Relaxed structures from a DFT study of these cases:
- N on O's site near the interface of amorphous HfO2 on amorphous InGa3Zn2O8
- N on O's site with added H near the interface of amorphous HfO2 on amorphous InGa3Zn2O8

They can include metastable forms and reference structures, such as a clean host or a free molecule. Learned potentials proposed many of the starting structures, and made any amorphous part.

A periodic cell (Ga30HHf40In10NO159Zn20, charge +1, net moment 1 μB), relaxed in HSE06:
261
Lattice="11 0 0 0 11 0 0 0 25.96" pbc="T T T"
O 6.234 8.436 0.025
Ga 0.862 4.876 0.148
O 0.634 1.365 0.395
Ga 1.794 9.403 0.552
O 4.271 0.014 0.672
O 4.504 5.776 0.738
O 10.286 5.875 0.944
O 0.44 8.17 0.874
O 3.419 8.483 0.913
Zn 4.782 1.907 0.958
In 9.76 2.452 1.09
O 7.739 9.951 1.301
O 1.827 5.562 1.639
Zn 7.309 0.844 1.674
O 7.207 5.875 1.699
Zn 7.095 7.971 1.756
In 9.812 9.796 1.808
Zn 5.703 4.62 2.03
O 1.086 10.418 1.964
Ga 1.421 1.321 2.125
O 6.192 2.652 2.134
Ga 4.495 9.786 2.079
O 3.171 2.064 2.198
Ga 0.49 6.803 2.264
O 0.625 3.048 2.394
In 3.461 6.82 2.429
O 9.04 7.775 2.384
O 9.361 0.853 2.456
O 8.904 3.731 2.535
Ga 8.918 5.615 2.543
Zn 2.645 3.924 2.568
O 5.221 8.106 2.861
O 5.782 0.075 2.958
O 1.7 7.879 3.157
O 4.239 4.973 3.35
O 3.362 10.182 3.504
Zn 7.521 2.911 3.572
O 10.65 5.758 3.56
Zn 4.058 1.012 3.656
Ga 1.508 9.679 3.738
Ga 0.236 4.051 3.911
O 10.334 9.643 3.974
O 1.17 0.769 4.104
O 8.216 6.05 4.309
Ga 6.735 10.666 4.45
In 10.064 0.791 4.47
In 9.047 7.977 4.502
O 2.034 4.15 4.568
Ga 5.454 7.895 4.702
O 7.091 8.908 4.713
O 8.018 0.952 4.941
H 2.963 2.842 4.899
O 3.427 6.953 4.874
O 10.287 2.952 5.034
O 6.593 3.564 5.08
Ga 3.541 5.147 5.142
O 3.549 2.095 5.22
Ga 7.224 5.191 5.538
O 1.652 9.383 5.646
O 5.855 6.402 5.667
O 5.782 0.324 5.895
In 1.743 1.067 6.094
Zn 5.092 2.95 6.203
Ga 2.77 8.05 6.164
O 4.605 8.669 6.333
O 9.739 7.871 6.446
O 10.722 0.277 6.558
Ga 7.437 1.106 6.748
Zn 0.001 9.28 6.728
Ga 10.43 3.388 6.809
O 4.072 4.532 6.816
Ga 4.786 10.357 7.08
O 1.019 2.593 7.316
O 10.537 5.13 7.291
O 7.928 5.173 7.263
Zn 5.672 7.176 7.401
N 2.995 10.931 7.353
O 6.303 2.305 7.571
O 9.058 2.318 7.559
Ga 9.109 6.597 7.62
O 2.043 7.433 7.724
O 8.272 10.749 7.761
Ga 9.86 0.636 8.204
O 7.404 7.634 8.198
Zn 0.906 5.895 8.301
O 5.799 10.396 8.571
In 7.672 3.599 8.688
O 0.391 9.767 8.68
Ga 4.19 4.648 8.786
Ga 7.435 9.393 8.845
O 4.54 6.635 8.873
Zn 1.762 2.636 9.019
Ga 2.185 10.265 8.953
O 3.759 2.841 9.114
Zn 5.478 1.5 9.191
O 10.184 6.873 9.211
Ga 2.851 7.356 9.472
O 5.994 4.62 9.554
O 2.37 5.438 9.593
O 3.452 9.131 9.658
O 1.945 0.748 9.967
O 9.884 0.976 10.024
Ga 10.7 8.665 10.032
O 7.166 2.042 10.092
O 8.925 9.308 10.115
In 6.298 6.621 10.203
O 8.849 4.144 10.438
O 6.407 8.813 10.464
O 1.318 7.794 10.603
Ga 9.542 5.846 10.686
Ga 4.856 9.854 10.729
O 4.804 0.671 10.76
O 1.125 3.121 10.756
Ga 8.295 0.925 11.019
Zn 0.467 0.431 11.127
In 3.299 1.972 11.205
O 8.13 6.845 11.15
Ga 1.837 4.773 11.424
Zn 7.247 3.465 11.578
O 3.543 3.997 11.666
O 10.963 5.293 11.689
Ga 7.934 8.798 11.673
O 0.077 9.579 11.844
O 5.069 6.655 11.876
In 10.283 3.13 12.05
O 7.674 10.672 12.202
O 4.566 9.368 12.443
O 8.367 2.088 12.499
Ga 4.713 5.035 12.538
Ga 1.131 8.009 12.494
O 10.988 1.273 12.809
O 2.106 6.292 12.816
O 2.811 0.926 12.922
O 6.222 4.108 12.98
Zn 5.71 8.017 13.217
O 1.281 3.697 13.325
O 10.592 7.38 13.401
O 7.612 8.219 13.358
Zn 10.392 10.401 13.468
Zn 3.447 10.205 13.644
O 9.71 4.182 13.821
Hf 0.254 5.501 13.876
O 2.106 8.597 14.048
Hf 7.41 0.785 14.098
Hf 1.562 1.913 14.109
O 4.295 5.223 14.378
Zn 8.924 7.438 14.536
O 5.728 2.014 14.723
Hf 3.179 6.912 14.715
O 8.933 10.673 14.723
O 4.926 7.91 14.985
Hf 5.745 4.005 15.054
O 0.551 10.804 15.052
O 8.465 2.118 15.337
O 6.128 10.603 15.273
O 1.663 5.664 15.368
O 3.022 2.414 15.5
O 3.298 10.56 15.538
O 7.338 5.038 15.602
O 10.082 5.929 15.617
O 0.387 2.207 15.75
Hf 9.144 4.066 15.822
Hf 9.945 0.844 16.101
Hf 4.602 0.965 16.121
O 7.96 7.879 16.16
Hf 1.568 9.45 16.163
Hf 6.17 8.847 16.435
O 2.703 7.672 16.599
O 10.995 8.097 16.707
O 5.412 3.958 17.041
Hf 1.828 2.983 17.15
O 10.962 4.112 17.072
Hf 0.681 6.191 17.081
O 10.121 10.377 17.49
O 5.951 1.207 17.61
O 5.492 7.183 17.568
O 8.451 4.272 17.734
Hf 9.137 8.488 17.742
Hf 6.855 5.612 17.812
O 9.533 1.833 17.874
O 3.501 1.87 17.885
O 4.941 9.712 17.911
O 7.492 9.688 17.896
O 2.153 10.075 17.902
O 2.179 4.822 18.01
Hf 3.688 8.076 18.434
O 1.057 1.763 18.55
O 8.248 6.841 18.69
Hf 5.277 2.834 18.799
Hf 10.063 3.647 18.913
O 10.762 5.761 18.921
O 1.666 7.509 18.992
Hf 10.08 0.418 19.24
Hf 6.409 10.935 19.203
Hf 2.679 0.493 19.311
O 6.107 4.743 19.439
O 10.139 8.433 19.546
O 3.84 6.439 19.661
O 6.912 2.092 19.799
Hf 1.784 5.619 19.917
O 4.631 0.935 19.983
O 3.274 9.415 20.088
O 8.364 10.805 20.102
O 0.78 10.785 20.176
O 0.744 3.891 20.323
O 8.882 4.527 20.301
O 9.889 2.072 20.442
O 4.194 3.446 20.431
Hf 9.463 6.513 20.449
Hf 0.969 8.771 20.502
O 6.139 9.753 20.913
O 2.376 1.59 21.127
Hf 4.736 5.333 21.174
Hf 7.573 3.289 21.267
O 0.409 6.797 21.275
O 8.058 7.698 21.328
Hf 0.576 2.274 21.515
O 2.661 5.608 21.744
Hf 8.091 9.644 21.79
Hf 4.378 9.061 21.86
O 10.259 9.475 21.928
Hf 4.216 2.013 21.985
O 6.627 4.933 21.992
O 5.28 7.193 22.011
O 2.283 8.453 22.137
O 6.222 2.166 22.513
O 9.124 5.751 22.523
O 4.252 10.976 22.53
O 8.696 2.808 22.896
O 4.231 3.977 22.891
Hf 7.222 6.707 22.95
O 0.502 3.461 23.119
Hf 1.634 6.788 23.06
O 0.426 0.943 23.236
O 7.12 8.753 23.452
O 8.654 10.762 23.479
Hf 10.65 10.163 23.722
Hf 9.69 4.338 23.808
O 3.177 1.728 24.022
O 0.359 8.234 23.985
O 4.244 8.938 24.016
Hf 7.109 2.239 24.398
O 3.089 6.362 24.411
O 0.296 5.809 24.493
O 5.78 5.987 24.474
Hf 3.938 10.877 24.555
O 6.09 0.34 24.725
Hf 1.283 2.178 24.665
Hf 4.137 4.5 24.758
O 8.414 6.776 24.769
O 8.036 4.002 24.976
O 1.933 10.346 24.97
Hf 7.492 9.936 25.117
Hf 4.615 7.471 25.345
O 5.431 3.043 25.397
Hf 10.19 7.38 25.378
O 10.674 3.515 25.517
O 2.333 3.831 25.486
O 9.599 9.447 25.478
Zn 7.245 5.537 25.785
O 8.219 1.375 25.906

A periodic cell (Ga30HHf40In10NO159Zn20), relaxed in HSE06:
261
Lattice="11 0 0 0 11 0 0 0 25.96" pbc="T T T"
O 6.306 8.382 0.003
Ga 0.854 4.865 0.187
O 0.581 1.304 0.336
Ga 1.806 9.336 0.587
O 4.317 10.982 0.639
O 4.488 5.755 0.74
O 0.578 7.997 0.78
O 10.265 5.848 0.941
O 3.456 8.468 0.93
Zn 4.761 1.892 0.981
In 9.705 2.441 1.081
O 7.694 9.967 1.313
Zn 7.264 0.859 1.711
O 1.8 5.49 1.699
O 7.153 5.845 1.728
Zn 7.078 7.969 1.781
In 9.745 9.843 1.849
O 0.96 10.363 1.93
Ga 1.354 1.266 2.102
O 3.097 2.005 2.096
Ga 4.473 9.769 2.091
O 6.242 2.594 2.162
Zn 5.701 4.542 2.163
O 0.517 2.977 2.348
Ga 0.497 6.776 2.272
O 9.03 7.784 2.339
O 9.289 0.893 2.503
In 3.442 6.72 2.533
O 8.948 3.77 2.576
Ga 8.866 5.662 2.554
Zn 2.532 3.79 2.664
O 5.209 8.053 2.86
O 5.745 0.035 2.969
O 1.693 7.906 3.112
O 4.152 4.796 3.346
O 3.266 10.252 3.389
Zn 4.04 1.052 3.64
O 10.569 5.806 3.564
Zn 7.64 2.858 3.665
Ga 1.465 9.701 3.741
Ga 0.005 4.013 3.83
O 10.263 9.666 3.965
O 1.141 0.779 4.106
O 8.13 6.125 4.314
Ga 6.76 10.718 4.444
In 9.099 7.966 4.516
In 10.059 0.786 4.558
O 1.738 4.039 4.552
O 7.175 8.963 4.633
Ga 5.59 7.938 4.666
O 3.189 6.629 4.824
O 7.99 1.037 4.971
O 10.078 2.966 5.034
O 6.602 3.696 5.002
O 3.707 2.184 5.098
Ga 3.289 4.837 5.128
Ga 7.179 5.284 5.616
O 1.527 9.273 5.566
O 5.899 6.582 5.821
O 4.347 8.741 5.839
O 5.834 0.289 5.916
In 1.983 1.414 5.976
Zn 5.15 2.987 6.028
Ga 2.64 7.907 5.953
O 9.697 7.887 6.497
O 10.64 0.283 6.585
Zn 10.993 9.324 6.738
Ga 7.364 1.113 6.815
Ga 10.277 3.405 6.803
O 4.016 4.49 6.797
Ga 4.631 10.261 6.829
O 0.881 2.607 7.313
O 7.961 5.045 7.281
O 10.527 5.146 7.259
N 3.179 0.29 7.399
Zn 5.631 7.551 7.455
O 6.144 2.288 7.591
O 8.941 2.327 7.633
Ga 9.114 6.526 7.63
O 2.034 7.454 7.647
O 8.181 10.789 7.885
O 5.754 9.454 8.027
Ga 9.824 0.664 8.214
Zn 0.908 5.943 8.217
O 7.518 7.438 8.348
Zn 4.466 1.516 8.362
Ga 4.122 4.789 8.679
O 0.455 9.825 8.676
In 7.478 3.549 8.817
Ga 7.492 9.275 8.778
Ga 2.233 10.472 8.804
O 4.515 6.745 8.856
Zn 1.53 2.672 9.049
O 3.517 3.034 9.116
O 10.232 6.858 9.216
Ga 2.832 7.482 9.377
O 5.848 4.65 9.514
O 2.356 5.535 9.543
O 3.389 9.26 9.627
O 1.969 0.847 10.005
O 7.162 1.784 10.017
Ga 10.752 8.677 9.981
O 9.964 1.011 10.052
H 6.25 1.377 10.108
In 6.334 6.62 10.121
O 8.978 9.292 10.104
O 4.878 0.725 10.195
O 6.444 8.911 10.423
O 8.717 4.177 10.519
O 1.347 7.828 10.594
Ga 4.861 9.91 10.595
Ga 9.53 5.848 10.653
O 1.085 3.24 10.797
Ga 8.393 0.944 11.043
In 3.455 2.072 11.063
Zn 0.551 0.394 11.161
O 8.126 6.843 11.203
Ga 1.849 4.933 11.309
Ga 7.95 8.82 11.639
O 3.481 4.063 11.732
O 10.966 5.367 11.679
O 0.074 9.593 11.837
O 5.181 6.633 11.868
In 10.465 3.04 12.138
O 7.699 10.717 12.212
Zn 7.805 3.956 12.34
O 4.64 9.544 12.355
O 8.53 2.078 12.517
Ga 4.803 5.007 12.515
Ga 1.137 8.066 12.469
O 3.108 1.141 12.843
O 2.055 6.33 12.787
O 0.233 1.194 12.928
O 6.112 3.889 13.125
Zn 5.687 8.084 13.131
O 7.594 8.293 13.341
O 1.082 3.682 13.505
O 10.614 7.479 13.45
Zn 10.374 10.392 13.465
O 9.396 4.376 13.604
Zn 3.45 10.291 13.556
Hf 0.159 5.544 13.815
O 2.181 8.666 13.975
Hf 7.434 0.802 14.08
Hf 1.87 1.984 14.161
O 4.239 5.269 14.308
Zn 8.964 7.62 14.499
Hf 3.138 6.914 14.644
O 8.874 10.685 14.739
O 5.761 1.866 14.921
O 4.911 7.906 14.902
Hf 5.309 3.807 15.197
O 0.29 10.459 15.155
O 6.176 10.468 15.217
O 8.607 2.143 15.28
O 1.583 5.743 15.283
O 3.02 10.928 15.344
O 3.202 2.886 15.472
O 7.046 4.9 15.644
O 10.006 5.876 15.568
Hf 8.896 4.137 15.736
O 0.742 1.856 15.841
Hf 9.997 0.807 16.1
O 8.026 7.866 16.149
Hf 1.569 9.398 16.16
Hf 4.75 0.569 16.274
Hf 6.179 8.709 16.345
O 2.705 7.653 16.558
O 10.971 8.047 16.785
O 10.95 3.99 16.944
Hf 0.59 6.107 17.009
Hf 1.897 2.957 17.179
O 5.292 3.959 17.202
O 4.722 9.745 17.389
O 5.48 7.171 17.581
O 9.953 10.365 17.551
O 6.046 1.141 17.718
O 8.432 4.267 17.681
O 3.526 1.756 17.849
Hf 6.775 5.531 17.849
Hf 9.076 8.469 17.809
O 9.587 1.817 17.874
O 2.134 10.085 17.879
O 2.124 4.838 17.964
O 7.326 9.562 18.019
Hf 3.66 8.058 18.403
O 1.087 1.759 18.638
O 8.19 6.785 18.698
Hf 10.089 3.618 18.85
Hf 5.281 2.759 18.874
O 10.743 5.732 18.868
O 1.692 7.553 19.054
Hf 10.185 0.441 19.251
Hf 2.713 0.458 19.335
Hf 6.576 10.996 19.365
O 6.133 4.666 19.517
O 3.838 6.371 19.614
O 10.092 8.367 19.591
O 6.98 2.067 19.863
Hf 1.785 5.637 19.893
O 4.681 0.921 20.006
O 3.54 9.415 19.988
O 8.871 4.465 20.218
O 0.85 10.699 20.161
O 8.482 10.794 20.156
O 0.752 3.909 20.29
Hf 9.432 6.437 20.433
O 9.927 2.069 20.462
O 4.171 3.413 20.456
Hf 0.871 8.716 20.564
O 6.242 9.798 21.025
O 2.379 1.574 21.136
Hf 4.715 5.307 21.194
Hf 7.601 3.312 21.317
O 0.384 6.736 21.283
O 8.09 7.668 21.349
Hf 0.596 2.334 21.53
O 2.657 5.594 21.727
Hf 4.424 9.048 21.855
Hf 8.189 9.605 21.86
Hf 4.199 2.004 22.049
O 6.596 4.907 22.033
O 5.311 7.182 21.984
O 10.329 9.467 21.973
O 2.319 8.42 22.068
O 9.086 5.64 22.428
O 6.209 2.159 22.517
O 4.22 10.955 22.529
O 4.208 3.974 22.922
O 8.666 2.831 22.965
Hf 7.238 6.666 22.955
O 0.452 3.488 23.135
Hf 1.653 6.764 23.073
O 0.459 0.943 23.227
O 7.267 8.689 23.519
O 8.732 10.742 23.526
Hf 10.728 10.163 23.797
Hf 9.627 4.398 23.907
O 3.158 1.699 24.036
O 0.356 8.2 23.96
O 4.29 8.908 24.014
Hf 7.087 2.202 24.413
O 3.117 6.369 24.397
O 0.319 5.791 24.496
O 5.796 5.972 24.485
Hf 3.917 10.837 24.563
O 6.085 0.301 24.663
Hf 1.254 2.203 24.669
O 8.521 6.486 24.704
Hf 4.136 4.499 24.81
O 1.916 10.26 24.972
O 8.03 3.899 25.114
Hf 7.516 9.969 25.157
O 5.411 3.009 25.408
Hf 10.206 7.355 25.391
Hf 4.634 7.459 25.398
O 10.67 3.506 25.538
O 2.32 3.839 25.475
O 9.631 9.399 25.536
Zn 7.2 5.473 25.826
O 8.202 1.268 25.883

A periodic cell (Ga30Hf40In10O160Zn20), relaxed in r2SCAN:
260
Lattice="11 0 0 0 11 0 0 0 25.96" pbc="T T T"
Ga 0.844 4.846 0.194
O 0.57 1.295 0.326
Ga 1.796 9.319 0.554
O 4.299 10.971 0.639
O 4.483 5.732 0.732
O 0.585 7.962 0.764
O 10.242 5.821 0.946
O 3.444 8.444 0.92
Zn 4.744 1.88 0.98
In 9.664 2.453 1.066
O 7.643 9.962 1.33
Zn 7.237 0.857 1.729
O 1.794 5.487 1.697
O 7.138 5.855 1.713
Zn 7.056 7.963 1.784
In 9.724 9.836 1.827
O 0.946 10.336 1.897
Ga 1.334 1.27 2.08
O 3.092 2 2.115
O 6.208 2.602 2.137
Zn 5.68 4.557 2.118
Ga 4.478 9.761 2.086
O 0.515 3.005 2.329
Ga 0.463 6.759 2.269
O 9.018 7.779 2.328
O 9.276 0.883 2.467
In 3.429 6.744 2.497
O 8.881 3.742 2.576
Ga 8.837 5.632 2.56
Zn 2.562 3.804 2.652
O 5.215 8.062 2.86
O 5.714 0.056 3.004
O 1.647 7.865 3.151
O 4.169 4.829 3.345
O 3.248 10.192 3.383
O 10.534 5.793 3.571
Zn 3.975 1.006 3.658
Zn 7.534 2.9 3.658
Ga 1.428 9.677 3.705
Ga 0.066 4.033 3.834
O 1.116 0.763 4.03
O 10.244 9.668 3.97
O 8.075 6.108 4.304
In 10.037 0.804 4.504
O 1.804 4.144 4.528
In 9.04 7.968 4.503
Ga 6.717 10.73 4.49
Ga 5.508 7.932 4.695
O 7.121 8.972 4.679
O 3.353 6.766 4.826
O 7.987 1.059 4.951
O 10.159 2.96 5.023
O 6.483 3.698 5.003
Ga 3.35 4.949 5.125
O 3.638 1.97 5.224
Ga 7.122 5.27 5.623
O 1.541 9.333 5.556
O 5.907 6.62 5.883
O 5.854 0.363 5.992
In 1.852 1.275 5.985
Ga 2.68 7.995 5.98
O 4.387 8.833 5.958
Zn 5.05 2.894 6.088
O 9.713 7.91 6.469
O 10.773 0.341 6.564
Zn 10.989 9.333 6.703
Ga 7.47 1.18 6.81
Ga 10.381 3.422 6.782
O 4.018 4.499 6.785
Ga 4.676 10.374 6.946
O 10.568 5.172 7.23
O 1.007 2.676 7.287
O 8.008 5.08 7.251
O 3.03 0.071 7.376
O 6.3 2.424 7.511
Zn 5.644 7.643 7.49
O 9.076 2.327 7.606
Ga 9.135 6.562 7.607
O 2.037 7.469 7.639
O 8.279 10.79 7.832
Ga 9.917 0.658 8.245
Zn 0.95 5.919 8.204
O 5.768 9.572 8.156
O 7.542 7.498 8.328
Ga 4.22 4.762 8.666
O 0.403 9.843 8.661
In 7.681 3.615 8.81
O 4.55 6.737 8.849
Ga 7.536 9.327 8.806
Ga 2.21 10.399 8.886
Zn 1.736 2.715 8.979
Zn 5.397 1.774 9.097
O 3.735 2.964 9.117
O 10.254 6.875 9.196
Ga 2.851 7.433 9.372
O 5.96 4.659 9.487
O 2.391 5.504 9.526
O 3.41 9.205 9.597
O 1.898 0.839 9.94
O 7.166 1.901 9.905
Ga 10.743 8.674 9.987
O 9.929 1.045 10.087
In 6.388 6.628 10.118
O 8.98 9.316 10.124
O 4.717 0.602 10.395
O 6.457 8.866 10.463
O 8.857 4.177 10.572
O 1.353 7.83 10.581
Ga 9.599 5.889 10.673
Ga 4.855 9.819 10.662
O 1.202 3.208 10.753
Ga 8.254 1.011 10.991
Zn 0.499 0.403 11.15
In 3.344 2.036 11.098
O 8.181 6.849 11.229
Ga 1.904 4.922 11.319
O 3.521 4.046 11.732
O 0.036 5.343 11.657
Ga 7.959 8.842 11.675
O 0.077 9.593 11.836
O 5.231 6.61 11.867
In 10.455 3.045 12.018
O 7.645 10.732 12.186
Zn 7.825 3.977 12.355
O 4.55 9.38 12.393
O 8.47 2.083 12.514
Ga 4.839 4.989 12.512
Ga 1.149 8.066 12.469
O 2.092 6.341 12.781
O 3.034 1.069 12.876
O 0.178 1.219 12.905
O 6.144 3.885 13.146
Zn 5.716 8.022 13.17
O 1.105 3.675 13.449
O 10.609 7.444 13.403
O 7.612 8.295 13.376
Zn 10.332 10.407 13.439
O 9.419 4.37 13.588
Zn 3.446 10.259 13.584
Hf 0.176 5.52 13.807
Hf 7.415 0.836 14.045
O 2.144 8.654 14.013
Hf 1.819 1.976 14.162
O 4.234 5.261 14.296
Zn 8.992 7.586 14.514
Hf 3.138 6.907 14.648
O 8.844 10.696 14.714
O 5.733 1.865 14.902
O 4.91 7.885 14.93
O 0.273 10.476 15.121
Hf 5.3 3.808 15.191
O 6.146 10.463 15.208
O 8.578 2.162 15.273
O 1.591 5.711 15.283
O 3.011 10.892 15.372
O 3.18 2.872 15.463
O 7.036 4.921 15.634
O 10.005 5.893 15.554
Hf 8.885 4.154 15.722
O 0.707 1.859 15.848
Hf 9.963 0.811 16.086
O 8.013 7.855 16.145
Hf 1.541 9.404 16.143
Hf 4.734 0.577 16.261
Hf 6.178 8.722 16.348
O 2.677 7.642 16.566
O 10.95 8.054 16.761
O 10.946 4.006 16.934
Hf 0.605 6.127 17.009
Hf 1.885 2.965 17.174
O 5.277 3.964 17.191
O 4.722 9.757 17.431
O 9.947 10.368 17.537
O 5.465 7.18 17.589
O 6.038 1.151 17.702
O 8.42 4.273 17.671
O 3.508 1.76 17.848
Hf 6.764 5.549 17.839
Hf 9.073 8.467 17.8
O 9.557 1.821 17.864
O 2.099 10.087 17.878
O 2.132 4.836 17.969
O 7.331 9.572 18.008
Hf 3.646 8.067 18.395
O 1.059 1.778 18.641
O 8.179 6.792 18.696
Hf 10.073 3.623 18.834
Hf 5.268 2.768 18.862
O 10.729 5.737 18.852
O 1.668 7.542 19.028
Hf 10.154 0.443 19.244
Hf 2.69 0.462 19.327
Hf 6.55 10.992 19.346
O 6.108 4.686 19.503
O 3.828 6.393 19.625
O 10.094 8.378 19.579
O 6.968 2.07 19.847
Hf 1.778 5.634 19.893
O 4.665 0.915 20
O 3.459 9.416 20.002
O 8.852 4.476 20.204
O 0.818 10.719 20.17
O 8.455 10.797 20.154
O 0.73 3.915 20.292
O 4.148 3.413 20.441
Hf 9.43 6.441 20.426
O 9.88 2.079 20.462
Hf 0.886 8.727 20.545
O 6.209 9.777 21.003
O 2.364 1.575 21.132
Hf 4.716 5.302 21.182
Hf 7.62 3.286 21.308
O 0.378 6.74 21.271
O 8.073 7.663 21.335
Hf 0.573 2.327 21.516
O 2.649 5.583 21.728
Hf 4.398 9.035 21.849
Hf 8.164 9.6 21.851
Hf 4.19 1.998 22.032
O 6.604 4.886 22.022
O 5.302 7.17 21.99
O 10.305 9.458 21.962
O 2.3 8.415 22.084
O 9.097 5.638 22.421
O 6.204 2.136 22.501
O 4.202 10.945 22.514
O 4.21 3.966 22.911
Hf 7.235 6.652 22.945
O 8.667 2.814 22.972
O 0.447 3.486 23.123
Hf 1.631 6.747 23.069
O 0.439 0.932 23.212
O 7.253 8.676 23.519
O 8.706 10.744 23.519
Hf 10.701 10.155 23.781
Hf 9.616 4.392 23.907
O 3.151 1.696 24.025
O 0.325 8.187 23.955
O 4.279 8.898 24.007
Hf 7.076 2.181 24.404
O 3.102 6.353 24.39
O 0.306 5.777 24.501
O 5.791 5.95 24.474
O 6.056 0.285 24.646
Hf 3.905 10.833 24.55
Hf 1.242 2.188 24.652
O 8.507 6.454 24.699
Hf 4.124 4.476 24.801
O 1.901 10.252 24.945
O 8.029 3.869 25.14
Hf 7.491 9.965 25.162
O 5.4 2.986 25.396
Hf 10.185 7.342 25.392
Hf 4.628 7.442 25.373
O 10.661 3.49 25.524
O 2.312 3.82 25.479
O 9.605 9.388 25.54
Zn 7.184 5.449 25.821
O 8.172 1.225 25.874
O 6.293 8.367 25.954
